Relaxed surfaces of ScTiN2 (I41/amd)

Miller indices refer to the conventional cell with roughly a = 4.3 Å, c = 8.7 Å. A slab's termination, or an adsorbate's site, needn't be the most stable one. Unless it was free, the lattice is the bulk crystal's, which may come from another functional.

A (100) slab (20 N, 10 Sc and 10 Ti atoms), relaxed in PBEsol:
40
Lattice="4.3227 0 0 0 8.6483 0 0 0 23.5455" pbc="T T F"
N 2.161 4.394 7.445
N 0 6.416 7.445
N 0 2.23 7.472
Sc 2.161 2.189 7.455
Sc 0 8.622 7.455
N 2.161 8.58 7.472
Ti 0 4.353 7.635
Ti 2.161 6.458 7.635
N 0 0.037 9.567
Ti 2.161 0.024 9.635
Ti 0 2.138 9.635
N 2.161 2.125 9.567
N 0 4.292 9.599
N 2.161 6.518 9.599
Sc 2.161 4.297 9.653
Sc 0 6.513 9.653
Sc 0 0.013 11.773
Sc 2.161 2.149 11.773
N 0 2.189 11.773
Ti 0 4.312 11.773
N 2.161 4.361 11.773
N 0 6.449 11.773
Ti 2.161 6.498 11.773
N 2.161 8.621 11.773
Ti 2.161 0.024 13.911
Ti 0 2.138 13.911
N 0 4.292 13.947
Sc 2.161 4.297 13.892
Sc 0 6.513 13.892
N 2.161 6.518 13.947
N 0 0.037 13.978
N 2.161 2.125 13.978
Ti 0 4.353 15.91
Ti 2.161 6.458 15.91
N 0 2.23 16.073
Sc 2.161 2.189 16.09
N 2.161 4.394 16.1
N 0 6.416 16.1
Sc 0 8.622 16.09
N 2.161 8.58 16.073

A (001) slab (12 N, 6 Sc and 6 Ti atoms), relaxed in PBEsol:
24
Lattice="4.3227 0 0 0 4.3227 0 0 0 25.7892" pbc="T T F"
N 0 0 7.463
Sc 2.161 0 7.498
N 2.161 2.161 7.512
Ti 0 2.161 7.641
N 0 2.161 9.604
Ti 2.161 2.161 9.645
Sc 0 0 9.68
N 2.161 0 9.658
Ti 2.161 0 11.815
Sc 0 2.161 11.814
N 2.161 2.161 11.781
N 0 0 11.863
N 2.161 0 13.926
Ti 0 0 13.974
N 0 2.161 14.008
Sc 2.161 2.161 13.975
N 0 0 16.131
Sc 2.161 0 16.109
Ti 0 2.161 16.144
N 2.161 2.161 16.186
Ti 2.161 2.161 18.148
Sc 0 0 18.291
N 2.161 0 18.327
N 0 2.161 18.277
